Relaxed structures: P-3m1 PtS2(0001) on 4H SiC(0001)A

3 cells of PtS2(0001) on 4 of SiC(0001)A, with [01-10] along [11-20]; the film is strained by −0.2% and −0.2% in the plane and +0.3% along its normal. The learned potential PET-MAD placed the film on the substrate, for up to three pairs of terminations. DFT then relaxed up to 6 Å on each side of the interface, with the rest of the substrate held and the rest of the film rigid, and the same atoms of each slab alone.

The interface (40 C, 15 Pt, 30 S and 40 Si atoms), relaxed in r2SCAN+rVV10:
125
Lattice="6.1479 0 0 -3.074 5.3243 0 0 0 61.44" pbc="T T F"
C 1.532 0.915 6.586
C 0.015 3.538 6.596
C 3.045 3.537 6.591
Si 1.531 2.664 7.017
Si -1.545 2.845 7.092
Si -2.903 5.225 7.101
Si -0.171 5.233 7.093
C 3.09 0.01 9.001
C 6.129 0.01 9.002
C 4.609 2.639 9.002
C 1.536 2.662 9.007
Si 0.011 1.781 9.608
Si 3.061 1.78 9.609
Si -1.537 4.435 9.611
Si 1.536 4.423 9.608
C 0 1.775 11.504
C 3.074 1.775 11.504
C -1.537 4.437 11.504
C 1.537 4.437 11.504
Si 0 0 12.128
Si 3.074 0 12.128
Si -1.537 2.662 12.128
Si 1.537 2.662 12.128
C 0 0 14.013
C 3.074 0 14.013
C -1.537 2.662 14.013
C 1.537 2.662 14.013
Si 1.537 0.887 14.644
Si 4.611 0.887 14.644
Si 0 3.549 14.644
Si 3.074 3.549 14.644
C 1.537 0.887 16.536
C 4.611 0.887 16.536
C 0 3.549 16.536
C 3.074 3.549 16.536
Si 0 0 17.159
Si 3.074 0 17.159
Si -1.537 2.662 17.159
Si 1.537 2.662 17.159
C 0 0 19.045
C 3.074 0 19.045
C -1.537 2.662 19.045
C 1.537 2.662 19.045
Si 0 1.775 19.675
Si 3.074 1.775 19.675
Si -1.537 4.437 19.675
Si 1.537 4.437 19.675
C 0 1.775 21.567
C 3.074 1.775 21.567
C -1.537 4.437 21.567
C 1.537 4.437 21.567
Si 0 0 22.19
Si 3.074 0 22.19
Si -1.537 2.662 22.19
Si 1.537 2.662 22.19
C 0 0 24.076
C 3.074 0 24.076
C -1.537 2.662 24.076
C 1.537 2.662 24.076
Si 1.537 0.887 24.707
Si 4.611 0.887 24.707
Si 0 3.549 24.707
Si 3.074 3.549 24.707
C 1.557 0.897 26.623
C 4.627 0.885 26.608
C 0.008 3.552 26.598
C 3.077 3.566 26.597
Si 0.024 0.011 27.238
Si -1.539 2.668 27.192
Si 1.548 2.68 27.231
Si 0.021 5.319 27.227
C 4.597 2.663 29.044
C 1.55 2.685 29.133
C 0.04 5.307 29.148
C 0.045 0.028 29.173
Si 3.082 1.767 29.736
Si -1.505 4.4 29.692
Si -0.022 1.833 29.773
Si 1.594 4.452 29.755
C -0.44 2.141 31.513
S 2.312 1.364 31.783
S -1.303 3.512 31.848
S 1.853 4.701 31.99
Pt -0.07 1.12 33.179
Pt 2.946 3.05 33.293
Pt -0.118 4.847 33.288
S 0.817 2.873 34.418
S 3.96 1.325 34.556
S -2.168 4.806 34.586
S 1.91 1.225 37.136
S -1.164 3 37.136
S 1.91 4.775 37.136
Pt -0.14 1.228 38.365
Pt 2.934 3.002 38.365
Pt -0.14 4.777 38.365
S 3.958 1.228 39.594
S 0.884 3.002 39.594
S -2.189 4.777 39.594
S 1.91 1.225 42.245
S -1.164 3 42.245
S 1.91 4.775 42.245
Pt -0.14 1.228 43.475
Pt 2.934 3.002 43.475
Pt -0.14 4.777 43.475
S 3.958 1.228 44.704
S 0.884 3.002 44.704
S -2.189 4.777 44.704
S 1.91 1.225 47.355
S -1.164 3 47.355
S 1.91 4.775 47.355
Pt -0.14 1.228 48.585
Pt 2.934 3.002 48.585
Pt -0.14 4.777 48.585
S 3.958 1.228 49.813
S 0.884 3.002 49.813
S -2.189 4.777 49.813
S 1.905 1.217 52.451
S -1.17 2.992 52.451
S 1.905 4.767 52.451
Pt -0.146 1.216 53.669
Pt 2.929 2.991 53.669
Pt -0.145 4.766 53.669
S 3.953 1.217 54.909
S 0.879 2.992 54.909
S -2.195 4.767 54.909

The strained slab of P-3m1 PtS2(0001) alone (15 Pt and 30 S atoms), relaxed in r2SCAN+rVV10:
45
Lattice="6.1479 0 0 -3.074 5.3243 0 0 0 36" pbc="T T F"
S 2.194 1.329 6.566
S -0.88 3.104 6.566
S 2.195 4.879 6.566
Pt 0.146 1.328 7.805
Pt 3.219 3.103 7.805
Pt 0.146 4.878 7.805
S 4.244 1.329 9.024
S 1.17 3.104 9.024
S -1.904 4.878 9.023
S 2.191 1.333 11.66
S -0.883 3.108 11.66
S 2.191 4.883 11.66
Pt 0.141 1.336 12.89
Pt 3.215 3.111 12.89
Pt 0.141 4.886 12.89
S 4.24 1.336 14.119
S 1.166 3.111 14.119
S -1.908 4.886 14.119
S 2.191 1.333 16.77
S -0.883 3.108 16.77
S 2.191 4.883 16.77
Pt 0.141 1.336 18
Pt 3.215 3.111 18
Pt 0.141 4.886 18
S 4.24 1.336 19.228
S 1.166 3.111 19.228
S -1.908 4.886 19.228
S 2.191 1.333 21.879
S -0.883 3.108 21.879
S 2.191 4.883 21.879
Pt 0.141 1.336 23.109
Pt 3.215 3.111 23.109
Pt 0.141 4.886 23.109
S 4.24 1.336 24.338
S 1.166 3.111 24.338
S -1.908 4.886 24.338
S 2.186 1.326 26.975
S -0.888 3.1 26.975
S 2.186 4.875 26.975
Pt 0.136 1.324 28.193
Pt 3.21 3.099 28.193
Pt 0.136 4.874 28.193
S 4.234 1.326 29.434
S 1.16 3.1 29.434
S -1.914 4.875 29.434

The interface (40 C, 15 Pt, 30 S and 40 Si atoms), relaxed in r2SCAN+rVV10:
125
Lattice="6.1479 0 0 -3.074 5.3243 0 0 0 61.44" pbc="T T F"
C 0.018 0.01 6.586
C 3.049 0.013 6.591
C 1.536 2.64 6.594
Si 1.532 0.888 7.022
Si 4.608 0.702 7.095
Si 0.149 3.639 7.092
Si 2.921 3.638 7.091
C 1.536 0.887 9.01
C 4.61 0.903 9.004
C -0.016 3.542 9.004
C 3.088 3.54 9.003
Si 0.014 0.008 9.588
Si 3.058 0.009 9.589
Si 1.536 2.645 9.589
Si 4.611 2.661 9.597
C 0 0 11.488
C 3.074 0 11.488
C -1.537 2.662 11.488
C 1.537 2.662 11.488
Si 0 1.775 12.118
Si 3.074 1.775 12.118
Si -1.537 4.437 12.118
Si 1.537 4.437 12.118
C 0 1.775 14.01
C 3.074 1.775 14.01
C -1.537 4.437 14.01
C 1.537 4.437 14.01
Si 0 0 14.633
Si 3.074 0 14.633
Si -1.537 2.662 14.633
Si 1.537 2.662 14.633
C 0 0 16.519
C 3.074 0 16.519
C -1.537 2.662 16.519
C 1.537 2.662 16.519
Si 1.537 0.887 17.15
Si 4.611 0.887 17.15
Si 0 3.549 17.15
Si 3.074 3.549 17.15
C 1.537 0.887 19.042
C 4.611 0.887 19.042
C 0 3.549 19.042
C 3.074 3.549 19.042
Si 0 0 19.665
Si 3.074 0 19.665
Si -1.537 2.662 19.665
Si 1.537 2.662 19.665
C 0 0 21.55
C 3.074 0 21.55
C -1.537 2.662 21.55
C 1.537 2.662 21.55
Si 0 1.775 22.181
Si 3.074 1.775 22.181
Si -1.537 4.437 22.181
Si 1.537 4.437 22.181
C 0 1.775 24.073
C 3.074 1.775 24.073
C -1.537 4.437 24.073
C 1.537 4.437 24.073
Si 0 0 24.696
Si 3.074 0 24.696
Si -1.537 2.662 24.696
Si 1.537 2.662 24.696
C 0.022 0.011 26.599
C 3.086 0.01 26.588
C 1.549 2.671 26.592
C 4.61 2.659 26.588
Si 1.561 0.904 27.227
Si 4.63 0.885 27.217
Si -0.001 3.553 27.188
Si 3.084 3.564 27.224
C -0.016 3.549 29.044
C 4.648 0.871 29.145
C 3.087 3.571 29.13
C 1.584 0.921 29.168
Si 0.059 0.017 29.747
Si -1.531 2.654 29.739
Si 0.03 5.288 29.689
Si 1.514 2.723 29.772
C 1.106 3.039 31.513
S 3.839 2.255 31.78
S 0.233 4.404 31.845
S 0.309 0.278 31.981
Pt 1.472 2.02 33.182
Pt 4.482 0.417 33.288
Pt -1.672 3.946 33.279
S 2.355 3.774 34.419
S -0.657 2.221 34.546
S 2.432 0.374 34.583
S 0.369 0.344 37.134
S 3.443 2.119 37.134
S 0.369 3.894 37.134
Pt 4.466 0.347 38.364
Pt 1.392 2.122 38.364
Pt -1.682 3.896 38.364
S 2.417 0.347 39.593
S -0.657 2.122 39.593
S 2.417 3.897 39.593
S 0.369 0.344 42.244
S 3.443 2.119 42.244
S 0.369 3.894 42.244
Pt 4.466 0.347 43.474
Pt 1.392 2.122 43.474
Pt -1.682 3.896 43.474
S 2.417 0.347 44.702
S -0.657 2.122 44.702
S 2.417 3.897 44.702
S 0.369 0.344 47.353
S 3.443 2.119 47.353
S 0.369 3.894 47.353
Pt 4.466 0.347 48.583
Pt 1.392 2.122 48.583
Pt -1.682 3.896 48.583
S 2.417 0.347 49.812
S -0.657 2.122 49.812
S 2.417 3.897 49.812
S 0.363 0.337 52.449
S 3.437 2.111 52.449
S 0.363 3.886 52.449
Pt 4.461 0.335 53.667
Pt 1.387 2.11 53.667
Pt -1.687 3.885 53.667
S 2.412 0.336 54.908
S -0.662 2.111 54.908
S 2.412 3.886 54.908

The interface (40 C, 15 Pt, 30 S and 40 Si atoms), relaxed in r2SCAN+rVV10:
125
Lattice="6.1479 0 0 -3.074 5.3243 0 0 0 64" pbc="T T F"
Si 3.072 1.773 7.431
C 1.629 0.942 8.359
C 4.512 0.941 8.357
C 3.071 3.441 8.354
C -0.004 3.549 8.493
Si 3.071 5.324 8.703
Si -1.455 2.71 9.051
Si 1.448 2.712 9.05
Si -0.003 5.225 9.052
C 3.073 5.324 10.758
C 3.073 0.009 10.93
C 1.545 2.656 10.929
C 4.6 2.656 10.929
Si -0.001 1.761 11.496
Si 3.073 1.773 11.529
Si -1.55 4.443 11.496
Si 1.548 4.443 11.496
C 0 1.775 13.398
C 3.074 1.775 13.398
C -1.537 4.437 13.398
C 1.537 4.437 13.398
Si 0 0 14.022
Si 3.074 0 14.022
Si -1.537 2.662 14.022
Si 1.537 2.662 14.022
C 0 0 15.907
C 3.074 0 15.907
C -1.537 2.662 15.907
C 1.537 2.662 15.907
Si 1.537 0.887 16.538
Si 4.611 0.887 16.538
Si 0 3.549 16.538
Si 3.074 3.549 16.538
C 1.537 0.887 18.43
C 4.611 0.887 18.43
C 0 3.549 18.43
C 3.074 3.549 18.43
Si 0 0 19.053
Si 3.074 0 19.053
Si -1.537 2.662 19.053
Si 1.537 2.662 19.053
C 0 0 20.939
C 3.074 0 20.939
C -1.537 2.662 20.939
C 1.537 2.662 20.939
Si 0 1.775 21.569
Si 3.074 1.775 21.569
Si -1.537 4.437 21.569
Si 1.537 4.437 21.569
C 0 1.775 23.461
C 3.074 1.775 23.461
C -1.537 4.437 23.461
C 1.537 4.437 23.461
Si 0 0 24.084
Si 3.074 0 24.084
Si -1.537 2.662 24.084
Si 1.537 2.662 24.084
C 0 0 25.97
C 3.074 0 25.97
C -1.537 2.662 25.97
C 1.537 2.662 25.97
Si 1.536 0.888 26.594
Si 4.607 0.887 26.602
Si 0.003 3.546 26.603
Si 3.076 3.553 26.603
C 1.536 0.889 28.465
C 4.591 0.887 28.505
C 0.01 3.532 28.506
C 3.085 3.566 28.505
Si 6.133 0.022 29.133
Si -1.536 2.662 29.109
Si 1.566 2.665 29.134
Si -0.015 5.301 29.129
C 0.059 0.116 30.991
C 1.615 2.553 30.992
C -1.533 2.659 31.041
C -0.145 5.322 30.99
Si 3.12 1.705 31.578
Si 0.048 1.847 31.574
Si -1.629 4.429 31.579
S 3.567 1.016 33.723
S 0.401 2.579 33.718
S -2.44 4.38 33.722
Pt 1.534 0.886 34.996
Pt 4.608 2.658 35.046
Pt 1.538 4.437 34.976
S 5.643 0.869 36.249
S 2.54 2.664 36.245
S -0.502 4.448 36.246
S 3.587 0.887 38.841
S 0.513 2.662 38.841
S -2.561 4.437 38.841
Pt 1.536 0.89 40.071
Pt -1.538 2.665 40.071
Pt 1.537 4.439 40.071
S -0.513 0.89 41.3
S 2.561 2.665 41.3
S -0.513 4.439 41.3
S 3.587 0.887 43.951
S 0.513 2.662 43.951
S -2.561 4.437 43.951
Pt 1.536 0.89 45.181
Pt -1.538 2.665 45.181
Pt 1.537 4.439 45.181
S -0.513 0.89 46.409
S 2.561 2.665 46.409
S -0.513 4.439 46.409
S 3.587 0.887 49.06
S 0.513 2.662 49.06
S -2.561 4.437 49.06
Pt 1.536 0.89 50.29
Pt -1.538 2.665 50.29
Pt 1.537 4.439 50.29
S -0.513 0.89 51.519
S 2.561 2.665 51.519
S -0.513 4.439 51.519
S 3.582 0.879 54.157
S 0.507 2.654 54.157
S 3.582 4.429 54.157
Pt 1.532 0.878 55.374
Pt 4.606 2.653 55.374
Pt 1.532 4.428 55.374
S 5.63 0.879 56.615
S 2.556 2.654 56.615
S -0.518 4.429 56.615
